Relaxed structures: P21/m TaSe3(001) on Pnma LaBO3(101)

3 cells of TaSe3(001) on 2 of LaBO3(101), with [100] along [10-1]; the film is strained by +2.0% and −3.1% in the plane and +0.7% along its normal. The learned potential PET-MAD placed the film on the substrate, for up to three pairs of terminations. DFT then relaxed up to 6 Å on each side of the interface, with the rest of the substrate held and the rest of the film rigid, and the same atoms of each slab alone.

The interface (32 B, 32 La, 96 O, 72 Se and 24 Ta atoms), relaxed in r2SCAN+rVV10:
256
Lattice="0 10.0764 0 -10.2166 0 0 0 0 53.76" pbc="T T F"
O -5.168 9.9 7.446
O -0.06 9.9 7.446
O -7.611 9.908 7.451
O -2.502 9.908 7.451
B -6.387 0.333 7.79
B -1.278 0.333 7.79
La -8.943 1.937 7.915
La -3.835 1.937 7.915
O -10.12 4.09 8.252
O -7.768 4.072 8.278
O -5.011 4.09 8.252
O -2.66 4.072 8.278
O -6.381 1.513 8.543
O -1.272 1.513 8.543
B -8.942 4.732 8.51
B -3.834 4.732 8.51
La -8.941 8.255 8.564
La -3.832 8.255 8.564
O -6.385 7.54 9.118
O -1.276 7.54 9.118
O -8.935 5.943 9.183
O -3.827 5.943 9.183
La -6.388 5.213 9.941
La -1.279 5.213 9.941
B -6.385 8.566 10.019
B -1.276 8.566 10.019
O -8.938 1.774 10.202
O -3.829 1.774 10.202
O -7.566 9.143 10.428
O -5.201 9.141 10.426
O -2.458 9.143 10.428
O -0.093 9.141 10.426
B -8.937 2.987 10.875
B -3.829 2.987 10.875
La -6.384 1.369 10.965
La -1.276 1.369 10.965
O -10.124 3.537 11.268
O -7.752 3.531 11.281
O -5.016 3.537 11.268
O -2.644 3.531 11.281
O -7.573 6.494 12.097
O -5.198 6.494 12.096
O -2.465 6.494 12.097
O -0.09 6.494 12.096
B -6.385 7.037 12.525
B -1.277 7.037 12.525
La -8.938 8.622 12.454
La -3.83 8.622 12.454
O -10.126 0.855 12.94
O -7.753 0.855 12.94
O -5.018 0.855 12.94
O -2.645 0.855 12.94
La -8.94 4.754 13.239
La -3.831 4.754 13.239
O -6.385 8.205 13.244
O -1.277 8.205 13.244
B -8.94 1.437 13.322
B -3.831 1.437 13.322
O -6.385 4.145 13.933
O -1.277 4.145 13.933
O -8.94 2.506 14.18
O -3.831 2.506 14.18
B -6.385 5.214 14.791
B -1.277 5.214 14.791
La -6.385 1.897 14.874
La -1.277 1.897 14.874
O -8.94 8.523 14.87
O -3.831 8.523 14.87
O -7.572 5.797 15.174
O -5.199 5.797 15.174
O -2.463 5.797 15.174
O -0.091 5.797 15.174
B -8.94 9.69 15.588
B -3.831 9.69 15.588
La -6.385 8.074 15.677
La -1.277 8.074 15.677
O -10.126 0.17 16.009
O -7.753 0.17 16.009
O -5.018 0.17 16.009
O -2.645 0.17 16.009
O -7.572 3.136 16.85
O -5.199 3.136 16.85
O -2.463 3.136 16.85
O -0.091 3.136 16.85
La -8.94 5.308 17.182
La -3.831 5.308 17.182
B -6.385 3.692 17.27
B -1.277 3.692 17.27
O -10.126 7.585 17.685
O -7.753 7.585 17.685
O -5.018 7.585 17.685
O -2.645 7.585 17.685
La -8.94 1.408 17.985
La -3.831 1.408 17.985
O -6.385 4.859 17.989
O -1.277 4.859 17.989
B -8.94 8.168 18.067
B -3.831 8.168 18.067
O -6.385 0.799 18.679
O -1.277 0.799 18.679
O -8.94 9.237 18.925
O -3.831 9.237 18.925
B -6.385 1.868 19.537
B -1.277 1.868 19.537
O -8.94 5.177 19.615
O -3.831 5.177 19.615
La -6.385 8.628 19.619
La -1.277 8.628 19.619
O -7.572 2.451 19.919
O -5.199 2.451 19.919
O -2.463 2.451 19.919
O -0.091 2.451 19.919
La -6.388 4.753 20.407
La -1.275 4.752 20.4
B -8.94 6.34 20.365
B -3.831 6.338 20.36
O -10.129 6.882 20.783
O -7.75 6.879 20.786
O -5.02 6.881 20.782
O -2.642 6.882 20.779
O -7.573 9.832 21.615
O -5.199 9.846 21.575
O -2.463 9.846 21.578
O -0.088 9.834 21.614
La -8.937 1.929 21.897
La -3.833 1.929 21.9
B -6.382 0.314 21.989
B -1.278 0.317 21.985
O -10.118 4.224 22.421
O -7.752 4.219 22.442
O -2.652 4.226 22.431
O -5.019 4.223 22.451
O -6.38 1.522 22.664
O -1.281 1.528 22.653
B -8.937 4.792 22.843
B -3.833 4.793 22.853
La -8.943 8.143 22.933
La -3.825 8.142 22.886
O -1.271 7.42 23.641
O -6.39 7.394 23.661
O -8.943 5.814 23.751
O -3.827 5.814 23.764
O -8.936 1.736 24.342
O -3.832 1.766 24.346
La -6.38 5.106 24.325
La -1.282 5.119 24.293
B -6.379 8.6 24.336
B -1.282 8.608 24.351
O -5.207 9.271 24.538
O -7.55 9.23 24.648
O -2.457 9.271 24.569
O -0.109 9.234 24.667
La -6.381 1.296 24.981
La -1.279 1.313 24.965
B -8.937 2.931 25.059
B -3.832 2.938 25.1
O -7.725 3.443 25.42
O -2.609 3.449 25.439
O -10.156 3.458 25.375
O -5.049 3.432 25.48
Se -1.777 6.84 27.222
Se -8.586 6.878 27.178
Se -5.185 6.882 27.176
Se -8.589 10.025 27.939
Se -5.175 10.019 27.962
Se -1.782 10.003 27.984
Se -6.879 2.72 28.216
Se -3.483 2.719 28.224
Se -0.075 2.72 28.213
Ta -6.896 8.12 28.626
Ta -3.488 8.101 28.628
Ta -0.053 8.112 28.627
Ta -5.184 1.847 29.973
Ta -1.775 1.845 29.97
Ta -8.586 1.852 29.96
Se -8.585 7.098 30.33
Se -5.188 7.1 30.326
Se -1.773 7.103 30.333
Se -6.882 3.76 30.586
Se -3.478 3.756 30.553
Se -0.076 3.756 30.573
Se -6.889 10.032 30.683
Se -3.481 10.028 30.688
Se -0.066 10.031 30.685
Se -8.586 1.726 32.723
Se -5.18 1.726 32.723
Se -1.775 1.726 32.723
Se -8.586 7.986 32.853
Se -5.181 7.986 32.853
Se -1.775 7.986 32.853
Se -6.884 4.64 33.103
Se -3.478 4.64 33.103
Se -0.073 4.64 33.103
Ta -6.883 9.921 33.429
Ta -3.478 9.921 33.429
Ta -0.072 9.921 33.429
Ta -8.587 3.648 34.831
Ta -5.181 3.648 34.831
Ta -1.776 3.648 34.831
Se -8.586 9.059 35.187
Se -5.181 9.059 35.187
Se -1.775 9.059 35.187
Se -6.884 1.734 35.448
Se -3.478 1.734 35.448
Se -0.073 1.734 35.448
Se -6.884 5.332 35.914
Se -3.478 5.332 35.914
Se -0.073 5.332 35.914
Se -8.586 3.34 37.662
Se -5.181 3.34 37.662
Se -1.775 3.34 37.662
Se -8.586 6.938 38.127
Se -5.18 6.938 38.127
Se -1.775 6.938 38.127
Se -6.884 9.69 38.388
Se -3.478 9.69 38.388
Se -0.073 9.69 38.388
Ta -6.884 5.023 38.745
Ta -3.478 5.023 38.745
Ta -0.073 5.023 38.745
Ta -8.586 8.828 40.146
Ta -5.181 8.828 40.146
Ta -1.775 8.828 40.146
Se -8.586 4.032 40.473
Se -5.181 4.032 40.473
Se -1.775 4.032 40.473
Se -6.884 0.686 40.724
Se -3.478 0.686 40.724
Se -0.073 0.686 40.724
Se -6.883 6.947 40.853
Se -3.478 6.947 40.853
Se -0.072 6.947 40.853
Se -8.587 8.753 42.88
Se -5.182 8.753 42.88
Se -1.776 8.753 42.88
Se -8.584 4.937 43.084
Se -5.179 4.937 43.084
Se -1.773 4.937 43.084
Se -6.884 1.631 43.199
Se -3.479 1.631 43.199
Se -0.073 1.631 43.199
Ta -6.884 6.889 43.606
Ta -3.478 6.889 43.606
Ta -0.073 6.889 43.606
Ta -8.589 0.617 44.896
Ta -5.184 0.617 44.896
Ta -1.778 0.617 44.896
Se -8.589 5.973 45.357
Se -5.184 5.973 45.357
Se -1.778 5.973 45.357
Se -6.888 8.793 45.609
Se -3.482 8.793 45.609
Se -0.076 8.793 45.609
Se -6.886 1.868 46.332
Se -3.481 1.868 46.332
Se -0.075 1.868 46.332

The strained slab of P21/m TaSe3(001) alone (72 Se and 24 Ta atoms), relaxed in r2SCAN+rVV10:
96
Lattice="0 10.0764 0 -10.2166 0 0 0 0 33.6" pbc="T T F"
Se -8.588 6.8 7.246
Se -5.183 6.8 7.246
Se -1.777 6.8 7.246
Se -8.588 9.927 7.984
Se -5.182 9.927 7.985
Se -1.776 9.927 7.985
Se -6.886 2.628 8.223
Se -3.481 2.628 8.223
Se -0.075 2.628 8.223
Ta -6.885 8.038 8.685
Ta -3.479 8.037 8.685
Ta -0.073 8.037 8.685
Ta -8.589 1.77 9.975
Ta -5.184 1.771 9.975
Ta -1.778 1.771 9.975
Se -8.588 7.027 10.386
Se -5.182 7.027 10.386
Se -1.776 7.027 10.386
Se -6.887 3.694 10.55
Se -3.481 3.694 10.55
Se -0.075 3.694 10.55
Se -6.886 9.973 10.712
Se -3.48 9.973 10.712
Se -0.075 9.973 10.712
Se -8.588 1.681 12.742
Se -5.183 1.681 12.742
Se -1.777 1.681 12.742
Se -8.589 7.941 12.872
Se -5.183 7.941 12.872
Se -1.778 7.941 12.872
Se -6.886 4.595 13.122
Se -3.481 4.595 13.122
Se -0.075 4.595 13.122
Ta -6.886 9.876 13.448
Ta -3.48 9.876 13.448
Ta -0.074 9.876 13.448
Ta -8.589 3.603 14.85
Ta -5.184 3.603 14.85
Ta -1.778 3.603 14.85
Se -8.588 9.013 15.206
Se -5.183 9.013 15.206
Se -1.777 9.013 15.206
Se -6.886 1.689 15.467
Se -3.481 1.689 15.467
Se -0.075 1.689 15.467
Se -6.886 5.286 15.933
Se -3.481 5.286 15.933
Se -0.075 5.286 15.933
Se -8.588 3.295 17.681
Se -5.183 3.295 17.681
Se -1.777 3.295 17.681
Se -8.588 6.893 18.147
Se -5.183 6.893 18.147
Se -1.777 6.893 18.147
Se -6.886 9.645 18.407
Se -3.48 9.645 18.407
Se -0.075 9.645 18.407
Ta -6.886 4.978 18.764
Ta -3.48 4.978 18.764
Ta -0.075 4.978 18.764
Ta -8.589 8.783 20.165
Ta -5.183 8.783 20.165
Ta -1.778 8.783 20.165
Se -8.588 3.986 20.492
Se -5.183 3.986 20.492
Se -1.777 3.986 20.492
Se -6.886 0.641 20.743
Se -3.48 0.641 20.743
Se -0.075 0.641 20.743
Se -6.885 6.902 20.872
Se -3.48 6.902 20.872
Se -0.074 6.902 20.872
Se -8.589 8.708 22.899
Se -5.184 8.708 22.899
Se -1.778 8.708 22.899
Se -8.586 4.892 23.103
Se -5.181 4.892 23.103
Se -1.775 4.892 23.103
Se -6.886 1.585 23.218
Se -3.481 1.585 23.218
Se -0.075 1.585 23.218
Ta -6.886 6.844 23.625
Ta -3.481 6.844 23.625
Ta -0.075 6.844 23.625
Ta -8.591 0.571 24.915
Ta -5.186 0.571 24.915
Ta -1.78 0.571 24.915
Se -8.591 5.928 25.376
Se -5.186 5.928 25.376
Se -1.78 5.928 25.376
Se -6.89 8.748 25.628
Se -3.484 8.748 25.628
Se -0.079 8.748 25.628
Se -6.889 1.822 26.351
Se -3.483 1.822 26.351
Se -0.077 1.822 26.351
